Relaxed structures from a DFT study of interstitial B at the coincidence interface of Si-terminated CoSi2(111) with Ta-terminated WC-type TaN(0001)

They can include metastable forms and reference structures, such as a clean host or a free molecule. Learned potentials proposed many of the starting structures, and made any amorphous part.

A periodic cell (BCo35N36Si70Ta48), relaxed in r2SCAN with the first 45 atoms held:
190
Lattice="9.3964 3.255 0 -7.5171 6.51 0 -0.1639 0.9145 26.5371" pbc="T T T"
Si 1.687 0.742 0.128
Si -0.131 4.011 0.103
Si 3.576 4.045 0.129
Si 7.318 3.988 0.099
Si -3.946 4.058 0.101
Si -2.024 7.272 0.135
Si 1.707 7.274 0.096
N 1.868 2.199 21.622
N -0.972 2.737 21.575
N 6.531 3.838 21.599
N 3.727 4.382 21.619
N 0.939 4.903 21.608
N -1.88 5.462 21.583
N -4.708 6.033 21.604
N 5.61 6.568 21.572
N -2.832 8.194 21.626
N 2.803 7.103 21.67
N -0.011 7.632 21.677
N 1.852 9.805 21.669
Ta 0.573 3.221 23.025
Ta 5.259 4.99 23.018
Ta -3.072 6.56 23.031
Ta -2.212 3.837 23.082
Ta 8.086 4.396 23.073
Ta 2.438 5.461 23.113
Ta -0.325 5.97 23.085
Ta -5.94 7.055 23.11
Ta 4.397 7.661 23.074
Ta -1.253 8.77 23.114
Ta 3.425 2.756 23.169
Ta 1.547 8.18 23.328
Si 5.187 3.729 25.204
Si 1.699 3.808 25.207
Si 3.328 7.011 25.234
Si -0.369 7.232 25.238
Si -4.138 7.261 25.209
Si 1.672 10.322 25.232
Si -2.219 3.852 25.54
Co -0.35 2.758 25.626
Co -2.204 6.015 25.647
Co 5.301 6.028 25.629
Co -5.937 5.936 25.697
Co 1.456 6.027 25.702
Co -0.284 9.345 25.703
Co 3.421 2.764 26.134
Si -0.188 1.851 1.569
Si -5.82 5.107 1.581
Si -2.052 5.117 1.578
Si 1.69 5.118 1.585
Si 5.449 5.125 1.572
Si -0.174 8.377 1.585
Si 3.573 1.865 1.789
Co -3.937 4.033 2.341
Co -0.187 4.023 2.342
Co 7.328 4.04 2.34
Co 1.697 7.287 2.347
Co 1.66 0.756 2.374
Co 3.574 4.072 2.38
Co -2.028 7.271 2.381
Si -2.067 2.95 3.143
Si 5.461 2.959 3.148
Si -3.942 6.195 3.144
Si -0.162 6.184 3.148
Si 1.683 2.951 3.151
Si 3.576 6.231 3.152
Si 1.667 9.449 3.154
Si 1.674 0.791 4.675
Si -3.959 4.045 4.657
Si -0.203 4.042 4.659
Si 3.554 4.048 4.681
Si 7.318 4.053 4.657
Si -2.07 7.309 4.682
Si 1.678 7.303 4.665
Co -2.085 2.964 5.439
Co 1.671 2.96 5.436
Co 5.445 2.977 5.436
Co -3.954 6.223 5.425
Co -0.197 6.212 5.438
Co 3.554 6.215 5.44
Co 1.671 9.477 5.443
Si -0.21 1.884 6.21
Si 3.561 1.887 6.187
Si -2.08 5.136 6.197
Si 1.676 5.131 6.213
Si 5.434 5.142 6.228
Si -0.204 8.388 6.197
Si 3.561 8.39 6.165
Si -2.122 2.986 7.722
Si 1.649 2.975 7.717
Si 5.433 3.009 7.72
Si -0.208 6.224 7.727
Si 3.537 6.201 7.727
Si -3.939 6.259 7.704
Si 1.661 9.492 7.728
Co -0.265 1.925 8.547
Co 3.565 1.938 8.489
Co -2.087 5.147 8.511
Co 1.656 5.118 8.534
Co -0.235 8.399 8.5
Co 3.596 8.383 8.451
Co 5.417 5.158 8.571
Si -5.845 7.318 9.099
Si 1.685 7.32 9.171
Si 7.277 4.047 9.299
Si -3.956 4.059 9.305
Si -0.22 4.09 9.337
Si 3.531 4.081 9.331
Si -2.116 7.327 9.286
Si 3.496 1.928 10.737
Si -2.112 5.146 10.689
Si -0.254 8.42 10.722
Si 3.602 8.428 10.687
Si -0.285 1.929 10.783
Si 1.63 5.164 10.8
Si 5.399 5.16 10.831
Co -5.933 7.373 11.311
Co 1.756 7.385 11.416
Co -2.21 7.25 11.701
Co 7.18 3.927 11.755
Co 3.487 4.176 11.81
Co -3.807 4.062 11.884
Co -0.309 4.211 11.909
Si -2.023 2.745 12.239
Si 1.664 2.905 12.225
Si 5.239 2.941 12.159
Si -4.3 6.306 12.25
Si 3.589 6.381 12.18
Si -0.051 6.578 12.184
Si 1.734 9.552 12.22
B -1.801 5.52 12.728
Ta 5.329 4.939 14.148
Ta 3.437 2.777 14.306
Ta 8.115 4.352 14.336
Ta 2.475 5.437 14.328
Ta -5.971 7.115 14.273
Ta 1.555 8.1 14.342
Ta -1.23 8.682 14.345
Ta 0.562 3.298 14.449
Ta -2.199 3.885 14.418
Ta -3.106 6.578 14.431
Ta 4.393 7.66 14.356
Ta -0.319 5.945 14.5
N 1.873 2.214 15.805
N 6.559 3.832 15.769
N 3.753 4.377 15.752
N -4.71 6.024 15.818
N 5.61 6.552 15.796
N 2.817 7.07 15.811
N -2.815 8.195 15.838
N 1.867 9.784 15.786
N -0.973 2.731 15.864
N 0.942 4.897 15.9
N -1.9 5.471 15.906
N 0.003 7.621 15.873
Ta 5.309 4.919 17.221
Ta 3.437 2.752 17.254
Ta 0.613 3.281 17.294
Ta -2.215 3.828 17.288
Ta 8.127 4.368 17.26
Ta 2.501 5.461 17.271
Ta -0.319 6.005 17.325
Ta -3.151 6.557 17.293
Ta -5.967 7.09 17.253
Ta 4.366 7.634 17.262
Ta 1.559 8.173 17.28
Ta -1.262 8.721 17.27
N 1.872 2.201 18.72
N -0.96 2.739 18.724
N 6.557 3.836 18.706
N 3.746 4.378 18.707
N 0.936 4.919 18.737
N -1.894 5.463 18.736
N -4.721 6.009 18.718
N 5.613 6.546 18.706
N 2.803 7.094 18.734
N -0.007 7.641 18.747
N -2.833 8.188 18.726
N 1.864 9.797 18.727
Ta 5.302 4.921 20.148
Ta 3.429 2.754 20.184
Ta 0.614 3.288 20.169
Ta -2.212 3.835 20.163
Ta 8.12 4.369 20.173
Ta 2.494 5.468 20.188
Ta -0.319 6.008 20.194
Ta -3.148 6.557 20.17
Ta -5.972 7.092 20.184
Ta 4.362 7.643 20.174
Ta 1.551 8.178 20.232
Ta -1.268 8.72 20.189

A periodic cell (BCo35N36Si70Ta48), relaxed in r2SCAN with the first 45 atoms held:
190
Lattice="9.3964 3.255 0 -7.5171 6.51 0 -0.1639 0.9145 26.5371" pbc="T T T"
Si 1.687 0.742 0.128
Si -0.131 4.011 0.103
Si 3.576 4.045 0.129
Si 7.318 3.988 0.099
Si -3.946 4.058 0.101
Si -2.024 7.272 0.135
Si 1.707 7.274 0.096
N 1.868 2.199 21.622
N -0.972 2.737 21.575
N 6.531 3.838 21.599
N 3.727 4.382 21.619
N 0.939 4.903 21.608
N -1.88 5.462 21.583
N -4.708 6.033 21.604
N 5.61 6.568 21.572
N -2.832 8.194 21.626
N 2.803 7.103 21.67
N -0.011 7.632 21.677
N 1.852 9.805 21.669
Ta 0.573 3.221 23.025
Ta 5.259 4.99 23.018
Ta -3.072 6.56 23.031
Ta -2.212 3.837 23.082
Ta 8.086 4.396 23.073
Ta 2.438 5.461 23.113
Ta -0.325 5.97 23.085
Ta -5.94 7.055 23.11
Ta 4.397 7.661 23.074
Ta -1.253 8.77 23.114
Ta 3.425 2.756 23.169
Ta 1.547 8.18 23.328
Si 5.187 3.729 25.204
Si 1.699 3.808 25.207
Si 3.328 7.011 25.234
Si -0.369 7.232 25.238
Si -4.138 7.261 25.209
Si 1.672 10.322 25.232
Si -2.219 3.852 25.54
Co -0.35 2.758 25.626
Co -2.204 6.015 25.647
Co 5.301 6.028 25.629
Co -5.937 5.936 25.697
Co 1.456 6.027 25.702
Co -0.284 9.345 25.703
Co 3.421 2.764 26.134
Si -0.188 1.809 1.564
Si -2.052 5.075 1.572
Si 1.689 5.073 1.582
Si 5.45 5.08 1.568
Si -0.172 8.331 1.581
Si 3.576 8.32 1.577
Si 3.575 1.805 1.786
Co -3.938 3.981 2.336
Co -0.189 3.972 2.337
Co 7.329 3.988 2.332
Co 1.699 7.231 2.343
Co 1.658 0.706 2.368
Co 3.574 4.016 2.371
Co -2.024 7.219 2.375
Si -2.07 2.889 3.129
Si 1.681 2.892 3.138
Si 5.463 2.898 3.137
Si -3.941 6.135 3.13
Si -0.161 6.124 3.145
Si 3.577 6.167 3.144
Si 1.667 9.387 3.133
Si -3.959 3.934 4.649
Si -0.207 3.931 4.649
Si 7.322 3.936 4.644
Si 3.558 3.935 4.671
Si -5.841 7.189 4.662
Si -2.066 7.186 4.67
Si 1.685 7.181 4.657
Co -2.093 2.842 5.421
Co 1.669 2.846 5.42
Co 5.449 2.85 5.417
Co -3.957 6.103 5.404
Co -0.191 6.089 5.435
Co 3.564 6.093 5.437
Co 1.68 9.35 5.412
Si 3.559 1.762 6.143
Si -0.213 1.751 6.17
Si -2.081 5.007 6.168
Si 1.683 5.004 6.203
Si 5.436 5.003 6.219
Si -0.193 8.262 6.169
Si 3.562 8.264 6.165
Si -2.122 2.786 7.706
Si 1.625 2.805 7.7
Si 5.449 2.826 7.697
Si -0.2 6.032 7.726
Si 3.558 6.023 7.725
Si -3.965 6.065 7.68
Si 1.686 9.288 7.697
Co 3.545 1.769 8.423
Co -0.273 1.692 8.478
Co -2.109 4.934 8.465
Co 1.681 4.948 8.521
Co -0.192 8.226 8.463
Co 3.584 8.182 8.464
Co 5.426 4.951 8.567
Si -5.849 7.136 9.082
Si -2.094 7.145 9.08
Si -0.22 3.86 9.245
Si 1.679 7.128 9.237
Si 7.279 3.837 9.318
Si -3.964 3.852 9.314
Si 3.545 3.886 9.321
Si -0.273 1.648 10.727
Si 3.464 1.745 10.678
Si -2.106 4.821 10.725
Si -0.248 8.165 10.699
Si 3.552 8.168 10.715
Si 1.687 4.912 10.782
Si 5.415 4.901 10.838
Co -2.268 6.997 11.302
Co -5.89 7.109 11.292
Co -0.224 3.794 11.585
Co 1.662 7.132 11.56
Co -3.871 3.781 11.831
Co 3.526 3.923 11.834
Co 7.166 3.687 11.853
Si -0.22 5.969 11.937
Si -2.014 2.59 12.212
Si 1.68 2.612 12.235
Si 5.246 2.558 12.214
Si -4.188 6.02 12.192
Si 3.569 6.141 12.174
Si 1.77 9.391 12.213
B -1.4 7.208 12.963
Ta 5.327 4.952 14.148
Ta -5.945 7.118 14.242
Ta 3.416 2.823 14.345
Ta 4.405 7.657 14.323
Ta 0.568 3.347 14.398
Ta -2.197 3.906 14.366
Ta 8.136 4.385 14.353
Ta 2.459 5.48 14.355
Ta -3.125 6.616 14.424
Ta 1.563 8.156 14.394
Ta -0.317 6.033 14.472
Ta -1.247 8.784 14.504
N 1.86 2.234 15.798
N -0.967 2.779 15.838
N 6.585 3.915 15.826
N 3.755 4.408 15.786
N -4.708 6.032 15.808
N 5.617 6.577 15.77
N 2.813 7.105 15.834
N 1.876 9.816 15.806
N 0.932 4.931 15.888
N -1.895 5.503 15.887
N -0.01 7.66 15.906
N -2.833 8.222 15.872
Ta 5.31 4.951 17.234
Ta 3.432 2.776 17.27
Ta 0.614 3.307 17.28
Ta -2.21 3.858 17.27
Ta 8.136 4.405 17.27
Ta 2.499 5.484 17.276
Ta -0.321 6.025 17.322
Ta -3.151 6.574 17.292
Ta -5.964 7.111 17.251
Ta 4.368 7.654 17.257
Ta 1.56 8.198 17.299
Ta -1.263 8.751 17.315
N 1.869 2.217 18.721
N -0.959 2.761 18.721
N 6.561 3.862 18.72
N 3.743 4.396 18.716
N 0.934 4.933 18.736
N -1.894 5.477 18.733
N -4.72 6.023 18.717
N 5.617 6.566 18.705
N 2.804 7.11 18.74
N -2.836 8.2 18.74
N 1.867 9.817 18.735
N -0.005 7.654 18.76
Ta 3.428 2.763 20.189
Ta 0.614 3.297 20.166
Ta -2.211 3.845 20.16
Ta 8.122 4.38 20.176
Ta 5.302 4.933 20.153
Ta 2.493 5.477 20.191
Ta -0.319 6.016 20.195
Ta -3.149 6.563 20.171
Ta -5.97 7.1 20.184
Ta 4.364 7.652 20.173
Ta 1.552 8.187 20.238
Ta -1.268 8.728 20.199

A periodic cell (Co35N36Si70Ta48), relaxed in r2SCAN with the first 45 atoms held:
189
Lattice="9.3964 3.255 0 -7.5171 6.51 0 -0.1639 0.9145 26.5371" pbc="T T T"
Si 1.687 0.742 0.128
Si -0.131 4.011 0.103
Si 3.576 4.045 0.129
Si 7.318 3.988 0.099
Si -3.946 4.058 0.101
Si -2.024 7.272 0.135
Si 1.707 7.274 0.096
N 1.868 2.199 21.622
N -0.972 2.737 21.575
N 6.531 3.838 21.599
N 3.727 4.382 21.619
N 0.939 4.903 21.608
N -1.88 5.462 21.583
N -4.708 6.033 21.604
N 5.61 6.568 21.572
N -2.832 8.194 21.626
N 2.803 7.103 21.67
N -0.011 7.632 21.677
N 1.852 9.805 21.669
Ta 0.573 3.221 23.025
Ta 5.259 4.99 23.018
Ta -3.072 6.56 23.031
Ta -2.212 3.837 23.082
Ta 8.086 4.396 23.073
Ta 2.438 5.461 23.113
Ta -0.325 5.97 23.085
Ta -5.94 7.055 23.11
Ta 4.397 7.661 23.074
Ta -1.253 8.77 23.114
Ta 3.425 2.756 23.169
Ta 1.547 8.18 23.328
Si 5.187 3.729 25.204
Si 1.699 3.808 25.207
Si 3.328 7.011 25.234
Si -0.369 7.232 25.238
Si -4.138 7.261 25.209
Si 1.672 10.322 25.232
Si -2.219 3.852 25.54
Co -0.35 2.758 25.626
Co -2.204 6.015 25.647
Co 5.301 6.028 25.629
Co -5.937 5.936 25.697
Co 1.456 6.027 25.702
Co -0.284 9.345 25.703
Co 3.421 2.764 26.134
Si -0.177 1.839 1.575
Si -5.81 5.095 1.586
Si -2.04 5.105 1.582
Si 1.699 5.105 1.589
Si 5.46 5.113 1.577
Si -0.163 8.365 1.59
Si 3.588 1.846 1.792
Co -3.923 4.02 2.347
Co 7.34 4.027 2.347
Co 1.672 0.741 2.381
Co -0.174 4.007 2.351
Co 3.586 4.055 2.383
Co -2.013 7.255 2.389
Co 1.708 7.271 2.353
Si -2.053 2.934 3.158
Si 1.699 2.931 3.163
Si 5.475 2.941 3.159
Si -3.927 6.178 3.159
Si -0.148 6.166 3.164
Si 3.591 6.214 3.156
Si 1.68 9.432 3.163
Si -3.928 4.016 4.668
Si -0.172 4.012 4.674
Si 3.585 4.014 4.691
Si 7.342 4.025 4.67
Si -5.815 7.264 4.686
Si -2.043 7.272 4.696
Si 1.703 7.268 4.676
Co 5.472 2.937 5.449
Co -3.922 6.187 5.446
Co 3.587 6.181 5.444
Co -2.055 2.94 5.461
Co 1.707 2.922 5.452
Co -0.17 6.178 5.461
Co 1.694 9.44 5.453
Si -0.179 1.847 6.216
Si 3.594 1.847 6.219
Si -2.048 5.102 6.247
Si 1.709 5.094 6.218
Si 5.468 5.104 6.235
Si -0.174 8.351 6.229
Si 3.588 8.355 6.178
Si 1.701 2.921 7.743
Si 5.482 2.948 7.734
Si -3.897 6.204 7.733
Si 3.586 6.152 7.737
Si 1.699 9.431 7.743
Si -2.077 2.952 7.758
Si -0.175 6.172 7.759
Co -0.215 1.859 8.539
Co 3.627 1.872 8.537
Co 1.705 5.074 8.528
Co -0.192 8.345 8.545
Co 3.634 8.326 8.462
Co -2.054 5.11 8.586
Co 5.46 5.097 8.566
Si -5.806 7.26 9.118
Si 1.734 7.268 9.212
Si -3.906 4.004 9.345
Si -0.181 4.027 9.35
Si 3.578 4.021 9.339
Si 7.329 3.998 9.319
Si -2.054 7.267 9.359
Si 3.645 8.342 10.71
Si 3.574 1.84 10.787
Si -0.208 1.858 10.784
Si 1.709 5.089 10.782
Si 5.458 5.092 10.827
Si -0.186 8.361 10.788
Si -2.057 5.117 10.852
Co -5.842 7.277 11.326
Co 1.788 7.312 11.478
Co -3.82 3.947 11.84
Co 7.252 3.903 11.768
Co -0.189 4.098 11.797
Co 3.531 4.082 11.796
Co -2.117 7.21 11.915
Si -0.035 6.351 12.079
Si -1.962 2.755 12.233
Si 1.705 2.804 12.233
Si 5.312 2.922 12.174
Si 3.624 6.277 12.163
Si 1.798 9.509 12.228
Si -4.184 6.166 12.26
Ta 5.323 4.939 14.128
Ta 3.439 2.789 14.297
Ta 8.127 4.36 14.332
Ta 2.455 5.453 14.309
Ta -5.954 7.119 14.261
Ta 4.393 7.664 14.333
Ta 0.542 3.312 14.413
Ta -2.214 3.9 14.413
Ta -0.385 5.979 14.446
Ta 1.552 8.11 14.358
Ta -1.209 8.683 14.362
Ta -3.098 6.584 14.456
N 3.744 4.387 15.743
N 1.868 2.223 15.791
N -0.983 2.746 15.845
N 6.56 3.847 15.766
N -4.718 6.022 15.814
N 5.603 6.56 15.786
N 2.806 7.076 15.811
N -2.818 8.202 15.845
N 1.869 9.793 15.788
N 0.918 4.913 15.869
N -1.912 5.477 15.916
N -0.005 7.628 15.869
Ta 3.431 2.76 17.248
Ta 5.303 4.926 17.214
Ta -5.972 7.096 17.248
Ta 0.609 3.291 17.277
Ta -2.22 3.833 17.282
Ta 8.124 4.378 17.254
Ta 2.492 5.466 17.257
Ta -0.326 6.01 17.309
Ta -3.158 6.563 17.296
Ta 4.358 7.637 17.255
Ta 1.553 8.179 17.279
Ta -1.268 8.731 17.272
N 1.867 2.207 18.714
N -0.963 2.744 18.718
N 6.554 3.843 18.703
N 3.74 4.383 18.703
N 0.931 4.924 18.727
N -1.896 5.467 18.734
N -4.726 6.012 18.717
N 5.609 6.55 18.702
N 2.798 7.096 18.73
N -0.01 7.644 18.744
N -2.837 8.194 18.726
N 1.861 9.803 18.725
Ta 5.299 4.924 20.146
Ta 3.427 2.757 20.181
Ta 0.612 3.291 20.163
Ta -2.213 3.837 20.16
Ta 8.119 4.372 20.17
Ta 2.491 5.47 20.183
Ta -0.321 6.01 20.19
Ta -3.151 6.559 20.169
Ta -5.974 7.094 20.181
Ta 4.36 7.645 20.171
Ta 1.549 8.18 20.23
Ta -1.27 8.722 20.188

A slab (BCo35N36Si70Ta48), relaxed in r2SCAN with the first 45 atoms held:
190
Lattice="9.3964 3.255 0 -7.5171 6.51 0 0 0 37.41" pbc="T T F"
N -0.974 2.744 13.722
N -3.788 3.32 13.722
N 6.529 3.841 13.749
N 0.934 4.908 13.749
N -1.882 5.469 13.722
N -4.71 6.039 13.749
N -0.03 0.044 13.817
N 4.682 1.687 13.768
N 1.865 2.205 13.768
N 3.722 4.386 13.768
N 2.799 7.108 13.817
N -0.016 7.635 13.817
Ta -1.312 1.146 15.223
Ta 0.571 3.227 15.17
Ta -2.215 3.844 15.227
Ta -5.002 4.412 15.223
Ta 5.255 4.995 15.17
Ta -0.329 5.974 15.223
Ta -3.073 6.565 15.17
Ta 1.574 0.55 15.258
Ta 6.261 2.263 15.258
Ta 3.423 2.759 15.314
Ta 2.434 5.465 15.258
Ta 1.544 8.184 15.473
Si -0.207 0.553 17.38
Si 5.188 3.728 17.352
Si 1.702 3.803 17.352
Si 3.328 7.006 17.38
Si -0.368 7.228 17.38
Si -4.138 7.257 17.352
Si -2.215 3.844 17.686
Co -0.345 2.753 17.779
Co 7.234 2.831 17.846
Co -5.937 5.933 17.846
Co -2.204 6.009 17.779
Co 1.456 6.023 17.846
Co 5.302 6.026 17.779
Co 3.423 2.759 18.279
Si 1.526 1.652 18.813
Si -0.294 4.922 18.784
Si 7.155 4.897 18.784
Si -4.108 4.968 18.784
Si 3.413 4.956 18.813
Si -2.187 8.18 18.813
Si 1.544 8.184 18.778
B 4.991 3.298 5.112
Ta 1.534 0.59 6.509
Ta -1.252 1.139 6.5
Ta 6.274 2.19 6.49
Ta 3.385 2.746 6.487
Ta 0.598 3.297 6.506
Ta -2.217 3.853 6.503
Ta -5.03 4.394 6.508
Ta 5.309 4.968 6.485
Ta 2.465 5.489 6.502
Ta -0.327 6.013 6.508
Ta -3.16 6.533 6.498
Ta 1.548 8.177 6.514
N -0.018 0.047 7.981
N 4.676 1.672 7.965
N 1.837 2.209 7.982
N -0.957 2.759 7.973
N -3.778 3.324 7.979
N 6.559 3.845 7.964
N 3.732 4.389 7.964
N 0.915 4.934 7.977
N -1.902 5.468 7.973
N -4.721 6.01 7.976
N 2.791 7.103 7.981
N -0.004 7.629 7.987
Ta 1.544 0.588 9.417
Ta -1.278 1.129 9.409
Ta 6.242 2.217 9.409
Ta 3.424 2.76 9.406
Ta 0.605 3.302 9.409
Ta -2.214 3.843 9.405
Ta -5.037 4.387 9.414
Ta 5.301 4.928 9.401
Ta 2.485 5.471 9.412
Ta -0.335 6.015 9.414
Ta -3.153 6.561 9.405
Ta 1.544 8.186 9.428
N -0.024 0.042 10.88
N 4.678 1.68 10.863
N 1.861 2.214 10.866
N -0.964 2.754 10.858
N -3.784 3.305 10.857
N 6.553 3.841 10.86
N 3.733 4.385 10.863
N 0.92 4.931 10.863
N -1.897 5.473 10.857
N -4.721 6.016 10.862
N 2.792 7.103 10.88
N -0.018 7.644 10.88
Ta 1.541 0.589 12.333
Ta -1.28 1.123 12.321
Ta 6.244 2.214 12.33
Ta 3.423 2.759 12.33
Ta 0.608 3.297 12.306
Ta -2.215 3.844 12.301
Ta -5.038 4.395 12.322
Ta 5.297 4.928 12.303
Ta 2.485 5.475 12.332
Ta -0.325 6.014 12.322
Ta -3.152 6.562 12.305
Ta 1.544 8.184 12.377
Si -0.34 2.748 20.259
Si 7.189 2.763 20.268
Si -5.972 6.005 20.268
Si -2.203 6.014 20.258
Si 1.538 6.017 20.268
Si 5.297 6.023 20.259
Si 3.424 2.759 20.471
Co -4.085 4.932 21.032
Co -0.336 4.92 21.032
Co 7.175 4.933 21.032
Co 1.544 8.183 21.037
Co 1.509 1.653 21.07
Co 3.423 4.969 21.071
Co -2.179 8.163 21.07
Si -0.363 0.576 21.844
Si -2.214 3.842 21.833
Si 1.537 3.845 21.844
Si 5.309 3.848 21.844
Si -4.092 7.09 21.844
Si -0.311 7.079 21.844
Si 3.428 7.127 21.844
Si 1.541 1.669 23.378
Si -4.09 4.929 23.354
Si -0.333 4.925 23.354
Si 3.426 4.933 23.379
Si 7.181 4.929 23.354
Si -2.208 8.179 23.378
Si 1.546 8.183 23.36
Co -0.343 0.585 24.135
Co -2.213 3.841 24.127
Co 1.545 3.841 24.134
Co 5.305 3.841 24.134
Co -4.092 7.096 24.133
Co -0.328 7.09 24.134
Co 3.428 7.105 24.135
Si -0.337 2.756 24.883
Si 3.424 2.755 24.892
Si 7.18 2.751 24.888
Si -5.975 6.015 24.889
Si -2.213 6.008 24.883
Si 1.55 6.01 24.888
Si 5.304 6.012 24.884
Si -0.335 0.582 26.44
Si -2.212 3.837 26.436
Si 1.548 3.837 26.438
Si 5.305 3.836 26.438
Si -4.092 7.094 26.437
Si -0.33 7.09 26.439
Si 3.428 7.096 26.439
Co 7.184 2.748 27.19
Co -0.333 2.752 27.187
Co 3.426 2.752 27.193
Co -5.972 6.009 27.19
Co -2.212 6.007 27.187
Co 1.551 6.007 27.19
Co 5.306 6.006 27.187
Si 1.548 1.667 27.976
Si -4.091 4.921 27.97
Si -0.33 4.92 27.97
Si 3.429 4.919 27.977
Si 7.185 4.918 27.97
Si -2.212 8.175 27.976
Si 1.548 8.175 27.975
Si -0.331 2.751 29.491
Si 3.426 2.752 29.494
Si 7.184 2.75 29.493
Si -5.971 6.008 29.493
Si -2.212 6.008 29.491
Si 1.548 6.006 29.493
Si 5.305 6.005 29.491
Co 1.547 1.665 30.263
Co -4.09 4.919 30.256
Co -0.332 4.92 30.256
Co 3.427 4.92 30.264
Co 7.186 4.92 30.256
Co -2.211 8.174 30.263
Co 1.548 8.175 30.261
Si -0.333 0.58 30.915
Si -2.211 3.835 30.91
Si 1.547 3.836 30.915
Si 5.306 3.835 30.915
Si -4.091 7.089 30.915
Si -0.332 7.089 30.914
Si 3.427 7.091 30.915

A slab (BCo35N36Si70Ta48), relaxed in r2SCAN with the first 45 atoms held:
190
Lattice="9.3964 3.255 0 -7.5171 6.51 0 0 0 37.41" pbc="T T F"
N -0.974 2.744 13.722
N -3.788 3.32 13.722
N 6.529 3.841 13.749
N 0.934 4.908 13.749
N -1.882 5.469 13.722
N -4.71 6.039 13.749
N -0.03 0.044 13.817
N 4.682 1.687 13.768
N 1.865 2.205 13.768
N 3.722 4.386 13.768
N 2.799 7.108 13.817
N -0.016 7.635 13.817
Ta -1.312 1.146 15.223
Ta 0.571 3.227 15.17
Ta -2.215 3.844 15.227
Ta -5.002 4.412 15.223
Ta 5.255 4.995 15.17
Ta -0.329 5.974 15.223
Ta -3.073 6.565 15.17
Ta 1.574 0.55 15.258
Ta 6.261 2.263 15.258
Ta 3.423 2.759 15.314
Ta 2.434 5.465 15.258
Ta 1.544 8.184 15.473
Si -0.207 0.553 17.38
Si 5.188 3.728 17.352
Si 1.702 3.803 17.352
Si 3.328 7.006 17.38
Si -0.368 7.228 17.38
Si -4.138 7.257 17.352
Si -2.215 3.844 17.686
Co -0.345 2.753 17.779
Co 7.234 2.831 17.846
Co -5.937 5.933 17.846
Co -2.204 6.009 17.779
Co 1.456 6.023 17.846
Co 5.302 6.026 17.779
Co 3.423 2.759 18.279
Si 1.526 1.652 18.813
Si -0.294 4.922 18.784
Si 7.155 4.897 18.784
Si -4.108 4.968 18.784
Si 3.413 4.956 18.813
Si -2.187 8.18 18.813
Si 1.544 8.184 18.778
B -1.899 5.474 5.058
Ta 1.522 0.612 6.511
Ta 6.235 2.178 6.505
Ta 3.396 2.776 6.509
Ta 0.574 3.329 6.501
Ta -2.22 3.819 6.46
Ta -4.998 4.401 6.504
Ta 8.112 4.356 6.51
Ta 5.301 4.897 6.508
Ta 2.512 5.487 6.512
Ta -0.31 6.025 6.465
Ta -3.175 6.575 6.463
Ta 1.574 8.19 6.516
N -0.022 0.044 7.99
N 4.674 1.692 7.986
N 1.846 2.225 7.975
N -0.953 2.744 7.983
N -3.795 3.292 7.983
N 6.552 3.829 7.976
N 3.735 4.387 7.985
N 0.933 4.924 7.986
N -1.901 5.473 7.966
N -4.738 6.015 7.986
N 2.808 7.105 7.98
N -0.013 7.657 7.992
Ta 1.542 0.59 9.416
Ta -1.276 1.128 9.413
Ta 6.243 2.215 9.414
Ta 3.421 2.76 9.413
Ta 0.603 3.302 9.406
Ta -2.215 3.844 9.39
Ta -5.034 4.388 9.41
Ta 5.301 4.928 9.409
Ta 2.484 5.474 9.416
Ta -0.333 6.016 9.399
Ta -3.155 6.558 9.394
Ta 1.545 8.184 9.428
N -0.024 0.041 10.883
N 4.676 1.677 10.867
N 1.858 2.215 10.871
N -0.966 2.755 10.858
N -3.782 3.306 10.858
N 6.554 3.839 10.867
N 3.732 4.386 10.87
N 0.919 4.932 10.863
N -1.897 5.473 10.851
N -4.721 6.018 10.863
N 2.795 7.104 10.885
N -0.016 7.642 10.881
Ta 1.541 0.589 12.332
Ta -1.28 1.123 12.321
Ta 6.244 2.213 12.331
Ta 3.423 2.759 12.331
Ta 0.607 3.298 12.304
Ta -2.215 3.845 12.295
Ta -5.038 4.396 12.32
Ta 5.297 4.929 12.305
Ta 2.484 5.475 12.332
Ta -0.326 6.014 12.317
Ta -3.152 6.561 12.3
Ta 1.544 8.184 12.376
Si -0.339 2.753 20.259
Si 7.19 2.767 20.268
Si -5.971 6.01 20.268
Si -2.202 6.018 20.258
Si 1.538 6.021 20.268
Si 5.297 6.027 20.259
Si 3.425 2.765 20.47
Co -4.085 4.937 21.031
Co -0.336 4.925 21.031
Co 7.176 4.938 21.031
Co 1.545 8.188 21.037
Co 1.51 1.658 21.07
Co 3.424 4.975 21.071
Co -2.178 8.168 21.069
Si -0.362 0.582 21.843
Si -2.214 3.848 21.832
Si 1.537 3.851 21.843
Si 5.31 3.853 21.843
Si -4.091 7.096 21.843
Si -0.31 7.085 21.843
Si 3.429 7.133 21.844
Si 1.542 1.68 23.377
Si -4.089 4.94 23.353
Si -0.332 4.935 23.353
Si 3.427 4.944 23.378
Si 7.182 4.939 23.353
Si -2.207 8.19 23.377
Si 1.547 8.193 23.359
Co -0.341 0.597 24.133
Co -2.212 3.853 24.125
Co 1.547 3.853 24.132
Co 5.306 3.853 24.132
Co -4.091 7.107 24.132
Co -0.326 7.101 24.133
Co 3.429 7.117 24.134
Si -0.336 2.768 24.881
Si 3.426 2.767 24.89
Si 7.182 2.763 24.887
Si -5.974 6.027 24.887
Si -2.211 6.02 24.882
Si 1.551 6.022 24.887
Si 5.306 6.024 24.882
Si -0.333 0.597 26.438
Si -2.21 3.853 26.434
Si 1.55 3.853 26.436
Si 5.306 3.852 26.436
Si -4.09 7.11 26.436
Si -0.329 7.106 26.437
Si 3.429 7.112 26.438
Co -0.331 2.768 27.185
Co 3.428 2.769 27.191
Co 7.185 2.765 27.188
Co -5.97 6.026 27.188
Co -2.21 6.024 27.185
Co 1.552 6.024 27.188
Co 5.308 6.023 27.185
Si 1.55 1.683 27.974
Si -4.089 4.938 27.968
Si -0.328 4.937 27.968
Si 3.43 4.936 27.975
Si 7.187 4.935 27.968
Si -2.21 8.191 27.974
Si 1.55 8.192 27.973
Si -0.33 2.769 29.489
Si 3.428 2.769 29.491
Si 7.186 2.768 29.491
Si -5.969 6.025 29.491
Si -2.21 6.025 29.489
Si 1.55 6.024 29.491
Si 5.306 6.023 29.489
Co 1.548 1.683 30.261
Co -4.088 4.938 30.254
Co -0.33 4.938 30.253
Co 3.429 4.939 30.262
Co 7.187 4.938 30.254
Co -2.209 8.192 30.261
Co 1.549 8.193 30.259
Si -0.331 0.598 30.913
Si -2.21 3.853 30.907
Si 1.549 3.854 30.912
Si 5.308 3.853 30.912
Si -4.09 7.107 30.912
Si -0.33 7.107 30.912
Si 3.429 7.109 30.913
